Orthorhombic AgInSe from first principles

This crystal was modelled from KInSe (Cmcm; itself a constructed crystal) by replacing K by Ag.

How was it computed?
Structure relaxed by PBEsol in our DFT code. Relaxed separately: the machine-learned potential PET-MAD-S 1.6 and BEEF-vdW (VASP).

Computing times, on virtual CPUs of a shared AMD EPYC server
Method | k-points | One run
PBEsol (our DFT code) | 10×8×10 | 78 s on 1 CPU
BEEF-vdW (VASP) | 10×8×10 | not given
HSE06 (VASP) | 6×4×6 | not given
PET-MAD-S 1.6 | n/a | under 1 s on 1 CPU
One run is the wall time to compute the 6-atom cell from scratch, at fixed geometry with those k-points, plus any analysis of its bands, orbitals and charges, which differs between methods.

The cell's proportions changed by 28% as it relaxed. A machine-learned potential finds that this structure, once disturbed, distorts and gains at least 111 meV per atom. BEEF-vdW is a GGA with nonlocal correlation for dispersion forces, fitted with surface chemistry in mind. The density of states is a broadened average over interpolated bands, and can be 20% or more from the value at the Fermi level itself.

Where are the atoms?
{"space_group": "Cmcm (No. 63)", "abc_angstrom": [3.862, 18.013, 4.161], "angles": [90, 90, 90], "sites": [["Ag", "4c", 0, 0.1803, 0.75], ["Se", "4c", 0, 0.6668, 0.25], ["In", "4c", 0, 0.0572, 0.25]]}

What does the calculation predict?
Property | Method and value
Formation energy (eV/atom) | PBEsol gives −0.031, PET-MAD-S 1.6 gives −0.153, BEEF-vdW gives −0.088
Volume per atom (Å³) | PBEsol gives 24.12, PET-MAD-S 1.6 gives 24.97, BEEF-vdW gives 27.75
Density of states at E_F (states/eV per atom) | PBEsol gives 0.31, BEEF-vdW gives 0.25
Highest phonon at Γ (cm⁻¹) | PBEsol gives 179, PET-MAD-S 1.6 gives 195

It has no band gap in PBEsol. r2SCAN in our DFT code has no result, as its relaxation didn't settle in 14 steps. The hybrid HSE06 in our DFT code has no result, as its relaxation didn't settle in 14 steps.

What is known of its stability?
At 0 K, PBEsol finds it unstable, with imaginary vibration at the zone centre (down to 37i cm⁻¹).